Relaxed structures from a DFT study of these cases:
- (2,4-dimethylpentadienyl)(ethylcyclopentadienyl)ruthenium adsorbed on a full inhibitor layer of acetic acid (bound by AcOH → C2H3O2* + ½ H2; 5.6 per nm²) on bare TiN(100)
- the reaction [C2H3O2]* + Ru(EtCp)(dmpd) → dmpd* + [C2H3O2]Ru(EtCp)* (Ru(EtCp)(dmpd) = (2,4-dimethylpentadienyl)(ethylcyclopentadienyl)ruthenium) at a full inhibitor layer of acetic acid (bound by AcOH → C2H3O2* + ½ H2; 5.6 per nm²) on bare TiN(100)
- the reaction Ru(EtCp)(dmpd) → Ru(dmpd)* + EtCp* (Ru(EtCp)(dmpd) = (2,4-dimethylpentadienyl)(ethylcyclopentadienyl)ruthenium) at a full inhibitor layer of acetic acid (bound by AcOH → C2H3O2* + ½ H2; 5.6 per nm²) on bare TiN(100)
- the reaction Ru(EtCp)(dmpd) → Ru(EtCp)* + dmpd* (Ru(EtCp)(dmpd) = (2,4-dimethylpentadienyl)(ethylcyclopentadienyl)ruthenium) at a full inhibitor layer of acetic acid (bound by AcOH → C2H3O2* + ½ H2; 5.6 per nm²) on bare TiN(100)
- (2,4-dimethylpentadienyl)(ethylcyclopentadienyl)ruthenium adsorbed on a full inhibitor layer of acetic acid (bound by AcOH → C2H3O2* + ½ H2; 5.6 per nm²), less one molecule per cell, on bare TiN(100)
- the reaction Ru(EtCp)(dmpd) → Ru(EtCp)* + dmpd* (Ru(EtCp)(dmpd) = (2,4-dimethylpentadienyl)(ethylcyclopentadienyl)ruthenium) at a full inhibitor layer of acetic acid (bound by AcOH → C2H3O2* + ½ H2; 5.6 per nm²), less one molecule per cell, on bare TiN(100)
- the reaction [C2H3O2]* + Ru(EtCp)(dmpd) → dmpd* + [C2H3O2]Ru(EtCp)* (Ru(EtCp)(dmpd) = (2,4-dimethylpentadienyl)(ethylcyclopentadienyl)ruthenium) at a full inhibitor layer of acetic acid (bound by AcOH → C2H3O2* + ½ H2; 5.6 per nm²), less one molecule per cell, on bare TiN(100)

They can include metastable forms and reference structures, such as a clean host or a free molecule. Learned potentials proposed many of the starting structures, and made any amorphous part.

A slab (C32H47N80O18RuTi80), relaxed in r2SCAN+rVV10 with the first 80 atoms held:
258
Lattice="13.3585 0 0 0 13.3585 0 0 0 30" pbc="T T F"
N 0 0 6
N 6.679 0 6
Ti 4.676 0.668 6
Ti 11.355 0.668 6
N 2.672 1.336 6
N 9.351 1.336 6
Ti 0.668 2.004 6
Ti 7.347 2.004 6
N 5.343 2.672 6
N 12.023 2.672 6
Ti 3.34 3.34 6
Ti 10.019 3.34 6
N 1.336 4.008 6
N 8.015 4.008 6
Ti 6.011 4.676 6
Ti 12.691 4.676 6
N 4.008 5.343 6
N 10.687 5.343 6
Ti 2.004 6.011 6
Ti 8.683 6.011 6
N 0 6.679 6
N 6.679 6.679 6
Ti 4.676 7.347 6
Ti 11.355 7.347 6
N 2.672 8.015 6
N 9.351 8.015 6
Ti 0.668 8.683 6
Ti 7.347 8.683 6
N 5.343 9.351 6
N 12.023 9.351 6
Ti 3.34 10.019 6
Ti 10.019 10.019 6
N 1.336 10.687 6
N 8.015 10.687 6
Ti 6.011 11.355 6
Ti 12.691 11.355 6
N 4.008 12.023 6
N 10.687 12.023 6
Ti 2.004 12.691 6
Ti 8.683 12.691 6
Ti 0 0 8.112
Ti 6.679 0 8.112
N 4.676 0.668 8.112
N 11.355 0.668 8.112
Ti 2.672 1.336 8.112
Ti 9.351 1.336 8.112
N 0.668 2.004 8.112
N 7.347 2.004 8.112
Ti 5.343 2.672 8.112
Ti 12.023 2.672 8.112
N 3.34 3.34 8.112
N 10.019 3.34 8.112
Ti 1.336 4.008 8.112
Ti 8.015 4.008 8.112
N 6.011 4.676 8.112
N 12.691 4.676 8.112
Ti 4.008 5.343 8.112
Ti 10.687 5.343 8.112
N 2.004 6.011 8.112
N 8.683 6.011 8.112
Ti 0 6.679 8.112
Ti 6.679 6.679 8.112
N 4.676 7.347 8.112
N 11.355 7.347 8.112
Ti 2.672 8.015 8.112
Ti 9.351 8.015 8.112
N 0.668 8.683 8.112
N 7.347 8.683 8.112
Ti 5.343 9.351 8.112
Ti 12.023 9.351 8.112
N 3.34 10.019 8.112
N 10.019 10.019 8.112
Ti 1.336 10.687 8.112
Ti 8.015 10.687 8.112
N 6.011 11.355 8.112
N 12.691 11.355 8.112
Ti 4.008 12.023 8.112
Ti 10.687 12.023 8.112
N 2.004 12.691 8.112
N 8.683 12.691 8.112
Ti 11.367 0.649 10.245
Ti 4.674 0.671 10.223
N 9.356 1.332 10.248
Ti 0.671 2.004 10.233
Ti 7.343 2 10.221
N 5.344 2.672 10.246
Ti 3.342 3.346 10.22
Ti 10.017 3.356 10.244
Ti 6.019 4.676 10.211
Ti 12.691 4.682 10.25
Ti 1.999 6.011 10.223
Ti 8.68 6.001 10.227
Ti 11.357 7.335 10.223
Ti 4.666 7.357 10.222
N 9.349 8.01 10.248
Ti 0.669 8.684 10.22
Ti 7.344 8.682 10.222
N 12.021 9.348 10.246
Ti 3.343 10.023 10.232
Ti 10.016 10.019 10.218
N 1.34 10.69 10.249
Ti 6.012 11.357 10.215
Ti 12.691 11.359 10.217
Ti 2.005 12.701 10.224
Ti 8.68 12.674 10.237
N 0.004 0.001 10.259
N 6.681 -0.001 10.255
N 2.673 1.343 10.258
N 12.021 2.67 10.259
N 1.334 4.008 10.259
N 8.016 4.001 10.259
N 4.008 5.348 10.25
N 10.687 5.343 10.267
N 0.001 6.68 10.258
N 6.676 6.681 10.253
N 2.669 8.019 10.258
N 5.342 9.354 10.256
N 8.013 10.683 10.252
N 4.007 12.026 10.253
N 10.685 12.018 10.261
Ti 9.361 1.318 12.242
N 6.01 4.677 12.242
N 12.692 11.35 12.248
N 6.011 11.358 12.247
N 4.67 0.704 12.286
N 0.65 1.992 12.312
N 7.365 1.974 12.301
Ti 5.357 2.673 12.349
Ti 12.016 2.671 12.28
N 3.369 3.361 12.283
Ti 4.014 5.346 12.349
N 2.017 5.993 12.287
N 8.649 5.994 12.3
N 4.657 7.379 12.284
N 11.375 7.362 12.285
Ti 9.339 8.013 12.346
N 0.658 8.711 12.287
N 7.352 8.652 12.283
Ti 12.026 9.349 12.343
N 9.992 9.995 12.28
Ti 1.347 10.687 12.349
N 2.038 12.712 12.284
N 11.356 0.657 12.383
Ti 2.673 1.367 12.371
N 10.013 3.331 12.382
Ti 1.341 4.009 12.372
Ti 8.011 3.988 12.373
N 12.69 4.675 12.381
Ti 10.675 5.357 12.386
Ti 0.005 6.676 12.374
Ti 6.671 6.668 12.356
Ti 2.66 8.026 12.374
Ti 5.343 9.362 12.366
N 3.345 10.027 12.36
Ti 8.013 10.682 12.361
Ti 4.01 12.041 12.36
Ti 10.687 12.003 12.379
N 8.684 12.685 12.379
Ti 0.004 13.341 12.369
Ti 6.678 13.351 12.364
O 2.609 1.748 14.419
O 5.616 2.858 14.376
O 1.592 3.752 14.379
O 7.628 3.861 14.412
O 4.29 5.586 14.377
O 10.478 5.778 14.394
O 6.297 6.595 14.392
O 0.307 6.85 14.378
O 9.434 7.765 14.372
O 2.313 7.864 14.398
O 5.703 9.508 14.394
O 11.861 9.59 14.363
O 7.731 10.477 14.374
O 1.257 10.961 14.365
O 10.824 11.581 14.403
O 4.284 12.271 14.38
O 0.275 12.975 14.374
O 6.309 13.245 14.393
C 5.199 6.271 14.93
C 0.857 12.009 14.943
C 2.213 2.817 14.968
C 6.58 3.423 14.968
C 9.926 6.76 14.96
C 1.299 7.371 14.968
C 6.754 9.924 14.958
C 11.279 10.54 14.959
C 5.244 12.861 14.954
H 0.002 1.774 15.148
H 12.278 4.252 15.24
C 12.346 2.022 15.405
H 8.143 1.255 15.529
C 11.772 3.323 15.455
H 11.472 0.002 15.759
C 11.348 1.072 15.774
C 10.41 3.171 15.871
H 9.683 3.963 15.942
H 9.157 12.447 16.007
C 10.138 1.778 16.059
H 4.533 7.795 16.18
C 4.927 6.783 16.314
C 8.806 1.186 16.402
C 2.463 3.028 16.431
C 6.885 9.724 16.441
C 11.098 10.412 16.444
C 1.111 12.117 16.415
C 5.078 13.128 16.423
H 4.196 0.401 16.543
C 6.431 3.6 16.454
H 3.075 3.927 16.532
C 9.798 6.714 16.454
C 1.246 7.378 16.468
H 5.581 4.257 16.639
H 7.422 8.782 16.587
H 10.045 10.181 16.626
H 2.189 12.239 16.552
H 8.806 6.31 16.682
H 5.952 0.266 16.835
H 4.171 6.183 16.816
H 1.35 6.347 16.82
H 0.265 7.731 16.788
H 11.72 9.612 16.841
H 0.588 12.975 16.83
C 8.873 13.091 16.841
H 2.97 2.179 16.883
H 6.192 2.64 16.911
H 1.507 3.206 16.929
H 7.33 4.02 16.9
H 10.551 6.057 16.882
H 5.842 6.843 16.901
H 9.862 7.715 16.879
H 2.035 7.996 16.889
H 5.911 9.647 16.918
H 7.476 10.526 16.88
H 0.818 11.193 16.917
H 11.313 11.356 16.944
H 4.89 12.19 16.949
H 8.348 1.799 17.183
H 7.903 12.753 17.209
Ru 11.692 2.447 17.499
H 9.603 12.965 17.645
H 0.738 1.072 18.299
H 11.759 5.176 18.335
H 9.413 4.833 18.613
H 12.607 12.58 18.606
C 0.035 1.799 18.701
C 12.021 4.2 18.736
C 12.192 1.237 19.23
H 0.532 2.627 19.187
H 8.76 3.294 19.205
C 10.922 3.441 19.243
H 12.983 4.198 19.231
H 11.001 12.785 19.329
C 9.545 4.04 19.35
C 12.043 13.105 19.377
C 11.066 2.054 19.549
H 10.159 1.528 19.84
H 9.406 4.488 20.34
H 12.447 12.789 20.345

A slab (C18H27N80O18Ti80), relaxed in r2SCAN+rVV10 with the first 80 atoms held:
223
Lattice="13.3585 0 0 0 13.3585 0 0 0 25" pbc="T T F"
N 0 0 6
N 6.679 0 6
Ti 4.676 0.668 6
Ti 11.355 0.668 6
N 2.672 1.336 6
N 9.351 1.336 6
Ti 0.668 2.004 6
Ti 7.347 2.004 6
N 5.343 2.672 6
N 12.023 2.672 6
Ti 3.34 3.34 6
Ti 10.019 3.34 6
N 1.336 4.008 6
N 8.015 4.008 6
Ti 6.011 4.676 6
Ti 12.691 4.676 6
N 4.008 5.343 6
N 10.687 5.343 6
Ti 2.004 6.011 6
Ti 8.683 6.011 6
N 0 6.679 6
N 6.679 6.679 6
Ti 4.676 7.347 6
Ti 11.355 7.347 6
N 2.672 8.015 6
N 9.351 8.015 6
Ti 0.668 8.683 6
Ti 7.347 8.683 6
N 5.343 9.351 6
N 12.023 9.351 6
Ti 3.34 10.019 6
Ti 10.019 10.019 6
N 1.336 10.687 6
N 8.015 10.687 6
Ti 6.011 11.355 6
Ti 12.691 11.355 6
N 4.008 12.023 6
N 10.687 12.023 6
Ti 2.004 12.691 6
Ti 8.683 12.691 6
Ti 0 0 8.112
Ti 6.679 0 8.112
N 4.676 0.668 8.112
N 11.355 0.668 8.112
Ti 2.672 1.336 8.112
Ti 9.351 1.336 8.112
N 0.668 2.004 8.112
N 7.347 2.004 8.112
Ti 5.343 2.672 8.112
Ti 12.023 2.672 8.112
N 3.34 3.34 8.112
N 10.019 3.34 8.112
Ti 1.336 4.008 8.112
Ti 8.015 4.008 8.112
N 6.011 4.676 8.112
N 12.691 4.676 8.112
Ti 4.008 5.343 8.112
Ti 10.687 5.343 8.112
N 2.004 6.011 8.112
N 8.683 6.011 8.112
Ti 0 6.679 8.112
Ti 6.679 6.679 8.112
N 4.676 7.347 8.112
N 11.355 7.347 8.112
Ti 2.672 8.015 8.112
Ti 9.351 8.015 8.112
N 0.668 8.683 8.112
N 7.347 8.683 8.112
Ti 5.343 9.351 8.112
Ti 12.023 9.351 8.112
N 3.34 10.019 8.112
N 10.019 10.019 8.112
Ti 1.336 10.687 8.112
Ti 8.015 10.687 8.112
N 6.011 11.355 8.112
N 12.691 11.355 8.112
Ti 4.008 12.023 8.112
Ti 10.687 12.023 8.112
N 2.004 12.691 8.112
N 8.683 12.691 8.112
Ti 11.365 0.643 10.232
Ti 4.672 0.67 10.222
N 9.354 1.331 10.239
Ti 0.679 2.003 10.22
Ti 7.338 1.999 10.214
N 5.343 2.673 10.247
N 12.022 2.672 10.242
Ti 3.344 3.349 10.222
Ti 10.012 3.362 10.229
Ti 6.02 4.676 10.213
Ti 12.698 4.692 10.241
Ti 2.001 6.013 10.228
Ti 8.683 6.002 10.226
Ti 11.358 7.338 10.23
Ti 4.665 7.356 10.224
Ti 0.667 8.688 10.232
Ti 7.347 8.678 10.226
Ti 3.341 10.025 10.236
Ti 10.017 10.016 10.224
Ti 6.011 11.353 10.217
Ti 12.692 11.358 10.221
Ti 2.003 12.698 10.225
Ti 8.676 12.669 10.23
N 0.003 0.001 10.255
N 2.675 1.343 10.253
N 1.336 4.009 10.26
N 8.014 4.001 10.254
N 4.009 5.349 10.253
N 10.689 5.345 10.263
N 0.003 6.685 10.263
N 6.676 6.679 10.252
N 2.667 8.021 10.262
N 9.352 8.008 10.257
N 12.021 9.35 10.257
N 5.342 9.352 10.257
N 1.339 10.692 10.259
N 8.013 10.678 10.254
N 4.007 12.025 10.256
N 10.684 12.016 10.257
N 6.679 13.355 10.252
Ti 9.357 1.319 12.225
Ti 12.016 2.673 12.23
N 6.014 4.673 12.244
N 6.012 11.355 12.247
N 12.688 11.361 12.25
N 4.67 0.703 12.286
N 0.644 1.996 12.294
N 7.364 1.97 12.285
Ti 5.356 2.676 12.349
N 3.368 3.36 12.293
N 2.018 5.991 12.292
N 8.654 5.987 12.297
N 4.66 7.377 12.29
N 11.378 7.359 12.297
N 7.355 8.646 12.287
N 0.656 8.72 12.301
N 9.989 9.995 12.287
N 2.034 12.717 12.287
Ti 13.351 0.003 12.369
N 11.352 0.67 12.379
Ti 2.676 1.36 12.361
N 10.02 3.325 12.368
Ti 1.341 4.003 12.374
Ti 8.016 3.988 12.365
N 12.691 4.669 12.375
Ti 4.013 5.348 12.356
Ti 10.685 5.342 12.385
Ti 0.007 6.68 12.383
Ti 6.671 6.665 12.355
Ti 2.662 8.035 12.379
Ti 9.345 7.995 12.366
Ti 5.341 9.356 12.368
Ti 12.019 9.359 12.364
N 3.341 10.031 12.367
Ti 1.341 10.707 12.372
Ti 8.013 10.674 12.366
Ti 4.013 12.041 12.366
Ti 10.681 12.016 12.374
N 8.681 12.686 12.365
Ti 6.68 13.351 12.359
O 2.581 1.692 14.398
O 5.66 2.818 14.385
O 1.539 3.686 14.395
O 7.702 3.761 14.394
O 4.316 5.544 14.383
O 10.496 5.678 14.398
O 6.334 6.538 14.386
O 0.33 6.855 14.393
O 9.469 7.679 14.392
O 2.341 7.858 14.396
O 5.696 9.484 14.39
O 11.824 9.656 14.38
O 7.724 10.455 14.383
O 1.22 11.061 14.386
O 10.803 11.658 14.389
O 4.312 12.268 14.386
O 0.216 13.071 14.387
O 6.342 13.236 14.387
C 2.132 2.726 14.968
C 6.698 3.243 14.964
C 5.28 6.131 14.953
C 9.96 6.666 14.972
C 1.344 7.338 14.973
C 6.745 9.901 14.959
C 11.243 10.62 14.959
C 0.814 12.113 14.957
C 5.291 12.826 14.958
C 2.359 2.859 16.447
C 5.14 6.4 16.424
C 6.858 9.7 16.444
C 11.031 10.509 16.441
C 1.107 12.253 16.422
C 5.176 13.043 16.44
C 6.771 3.1 16.459
C 9.857 6.617 16.47
C 1.381 7.248 16.471
H 4.602 7.348 16.516
H 2.108 12.687 16.497
H 4.587 0.595 16.584
H 3.286 3.426 16.572
H 7.417 8.772 16.599
H 10.017 10.128 16.586
H 7.399 2.233 16.676
H 8.91 6.127 16.714
H 1.858 6.299 16.73
H 2.479 1.885 16.914
H 5.785 2.932 16.887
H 1.55 3.418 16.911
H 7.247 3.973 16.902
H 4.547 5.626 16.907
H 10.667 6.024 16.888
H 6.113 6.506 16.899
H 0.372 7.245 16.878
H 9.846 7.62 16.889
H 1.974 8.06 16.888
H 5.875 9.596 16.899
H 11.738 9.81 16.882
H 7.417 10.516 16.897
H 1.124 11.279 16.906
H 11.093 11.488 16.912
H 4.643 12.215 16.905
H 0.397 12.925 16.899
H 6.155 13.184 16.893

A slab (C32H47N80O18RuTi80), relaxed in r2SCAN+rVV10 with the first 80 atoms held:
258
Lattice="13.3585 0 0 0 13.3585 0 0 0 30" pbc="T T F"
N 0 0 6
N 6.679 0 6
Ti 4.676 0.668 6
Ti 11.355 0.668 6
N 2.672 1.336 6
N 9.351 1.336 6
Ti 0.668 2.004 6
Ti 7.347 2.004 6
N 5.343 2.672 6
N 12.023 2.672 6
Ti 3.34 3.34 6
Ti 10.019 3.34 6
N 1.336 4.008 6
N 8.015 4.008 6
Ti 6.011 4.676 6
Ti 12.691 4.676 6
N 4.008 5.343 6
N 10.687 5.343 6
Ti 2.004 6.011 6
Ti 8.683 6.011 6
N 0 6.679 6
N 6.679 6.679 6
Ti 4.676 7.347 6
Ti 11.355 7.347 6
N 2.672 8.015 6
N 9.351 8.015 6
Ti 0.668 8.683 6
Ti 7.347 8.683 6
N 5.343 9.351 6
N 12.023 9.351 6
Ti 3.34 10.019 6
Ti 10.019 10.019 6
N 1.336 10.687 6
N 8.015 10.687 6
Ti 6.011 11.355 6
Ti 12.691 11.355 6
N 4.008 12.023 6
N 10.687 12.023 6
Ti 2.004 12.691 6
Ti 8.683 12.691 6
Ti 0 0 8.112
Ti 6.679 0 8.112
N 4.676 0.668 8.112
N 11.355 0.668 8.112
Ti 2.672 1.336 8.112
Ti 9.351 1.336 8.112
N 0.668 2.004 8.112
N 7.347 2.004 8.112
Ti 5.343 2.672 8.112
Ti 12.023 2.672 8.112
N 3.34 3.34 8.112
N 10.019 3.34 8.112
Ti 1.336 4.008 8.112
Ti 8.015 4.008 8.112
N 6.011 4.676 8.112
N 12.691 4.676 8.112
Ti 4.008 5.343 8.112
Ti 10.687 5.343 8.112
N 2.004 6.011 8.112
N 8.683 6.011 8.112
Ti 0 6.679 8.112
Ti 6.679 6.679 8.112
N 4.676 7.347 8.112
N 11.355 7.347 8.112
Ti 2.672 8.015 8.112
Ti 9.351 8.015 8.112
N 0.668 8.683 8.112
N 7.347 8.683 8.112
Ti 5.343 9.351 8.112
Ti 12.023 9.351 8.112
N 3.34 10.019 8.112
N 10.019 10.019 8.112
Ti 1.336 10.687 8.112
Ti 8.015 10.687 8.112
N 6.011 11.355 8.112
N 12.691 11.355 8.112
Ti 4.008 12.023 8.112
Ti 10.687 12.023 8.112
N 2.004 12.691 8.112
N 8.683 12.691 8.112
Ti 4.674 0.674 10.218
Ti 11.357 0.653 10.221
Ti 0.681 2.001 10.209
Ti 7.352 2.002 10.222
N 5.345 2.672 10.247
Ti 3.344 3.351 10.211
Ti 6.025 4.674 10.221
Ti 12.688 4.687 10.232
Ti 2 6.015 10.223
Ti 8.688 5.995 10.235
Ti 11.356 7.336 10.234
Ti 4.665 7.358 10.222
Ti 0.67 8.689 10.223
Ti 7.346 8.677 10.222
Ti 3.34 10.021 10.233
Ti 10.014 10.009 10.212
Ti 6.007 11.355 10.212
Ti 12.693 11.353 10.211
N 4.008 12.025 10.25
N 10.684 12.011 10.245
Ti 2.012 12.692 10.213
Ti 8.676 12.672 10.221
N 0.006 13.355 10.245
N 6.677 -0.001 10.255
N 2.675 1.342 10.251
N 9.354 1.332 10.264
N 12.022 2.673 10.258
Ti 10.006 3.362 10.34
N 1.337 4.011 10.257
N 8.011 4.002 10.275
N 10.687 5.345 10.287
N 4.01 5.351 10.253
N 0.003 6.683 10.262
N 6.678 6.679 10.258
N 2.669 8.02 10.258
N 9.349 8.005 10.254
N 12.021 9.347 10.254
N 5.342 9.353 10.255
N 1.34 10.689 10.254
N 8.011 10.68 10.252
N 5.993 4.681 12.247
N 12.693 11.349 12.247
N 6.005 11.356 12.242
N 11.386 0.599 12.291
N 4.662 0.698 12.279
Ti 9.339 1.265 12.327
N 0.652 1.99 12.297
N 7.345 1.969 12.301
Ti 12.088 2.66 12.314
N 10.01 3.341 12.333
N 3.366 3.361 12.274
N 12.716 4.686 12.348
N 2.02 5.996 12.291
N 8.658 5.99 12.331
N 4.655 7.383 12.279
N 11.381 7.377 12.29
N 0.658 8.719 12.293
N 7.349 8.655 12.286
N 9.989 9.998 12.273
Ti 10.693 11.989 12.349
N 2.034 12.711 12.273
Ti 0.001 13.333 12.349
Ti 2.673 1.355 12.357
Ti 5.333 2.664 12.353
Ti 1.366 4.02 12.372
Ti 4.021 5.351 12.364
Ti 0.015 6.682 12.38
Ti 6.67 6.678 12.367
Ti 2.661 8.033 12.376
Ti 9.33 8.023 12.36
Ti 5.343 9.362 12.367
Ti 12.023 9.355 12.361
N 3.341 10.03 12.363
Ti 1.342 10.702 12.366
Ti 8.008 10.678 12.36
Ti 4.006 12.035 12.358
N 8.679 12.68 12.373
Ti 6.659 13.347 12.37
Ti 7.973 3.986 12.461
Ti 10.683 5.374 12.497
Ru 10.322 2.93 14.163
O 2.575 1.692 14.381
O 5.498 2.796 14.378
O 1.577 3.705 14.365
O 4.299 5.6 14.376
O 6.287 6.64 14.379
O 0.318 6.87 14.38
O 2.323 7.883 14.396
O 9.418 7.879 14.388
O 5.689 9.537 14.388
O 11.836 9.656 14.396
O 7.713 10.511 14.369
O 1.227 11.056 14.385
O 10.808 11.651 14.364
O 4.254 12.276 14.375
O 0.221 13.062 14.364
O 6.282 13.237 14.381
O 7.428 3.931 14.481
O 10.607 5.983 14.472
C 5.203 6.295 14.932
C 0.819 12.109 14.949
C 5.21 12.874 14.947
C 2.128 2.726 14.959
C 6.392 3.444 15.004
C 10.073 6.988 15.007
C 1.303 7.405 14.971
C 6.716 10.002 14.958
C 11.275 10.637 14.96
H 11.282 0.332 15.136
H 13.035 2.377 15.143
C 11.093 1.33 15.499
C 12.015 2.418 15.489
H 8.793 13.34 15.732
H 7.762 1.354 16.026
C 9.859 1.782 16.047
C 11.359 3.55 16.052
H 11.779 4.541 16.124
H 4.526 7.788 16.208
C 8.699 0.889 16.336
C 4.943 6.783 16.323
H 4.541 0.828 16.43
C 2.227 2.827 16.443
C 10.031 3.164 16.385
C 1.091 12.273 16.414
C 5.04 13.213 16.397
C 6.191 3.624 16.485
C 10.23 7.12 16.495
C 1.215 7.487 16.465
C 6.78 9.935 16.456
C 11.123 10.622 16.453
H 2.044 12.803 16.493
H 2.958 3.599 16.698
H 5.157 3.897 16.693
H 11.295 7.195 16.724
H 0.428 8.204 16.711
H 7.313 9.017 16.72
H 10.07 10.429 16.673
H 9.261 3.814 16.771
H 4.215 6.156 16.834
H 7.345 10.781 16.847
H 2.521 1.885 16.899
H 1.281 3.17 16.861
H 6.869 4.377 16.879
H 0.919 6.518 16.87
H 5.868 6.858 16.891
H 2.153 7.819 16.903
H 9.706 7.993 16.874
H 5.784 9.894 16.891
H 11.737 9.851 16.912
H 1.192 11.307 16.905
H 11.363 11.605 16.86
H 4.408 12.481 16.897
H 0.324 12.887 16.885
H 6.003 13.303 16.894
H 6.38 2.675 16.994
H 9.857 6.218 16.981
C 8.655 0.531 17.825
H 7.856 13.178 18.047
H 9.599 0.081 18.14
H 13.056 1.689 18.254
H 8.496 1.42 18.44
H 2.388 5.616 18.706
H 11.759 2.672 18.935
H 12.262 4.9 18.873
C 12.772 2.31 19.11
C 13.3 4.724 19.131
C 3.158 5.021 19.172
H 4.147 5.457 19.241
C 0.393 3.447 19.297
H 0.553 5.588 19.341
H 4.281 2.075 19.603
C 1.712 3.045 19.64
C 2.936 3.759 19.646
H 1.803 1.995 19.914
H 12.764 1.661 19.99
C 4.119 2.986 20.187
H 5.033 3.579 20.153
H 3.947 2.676 21.22
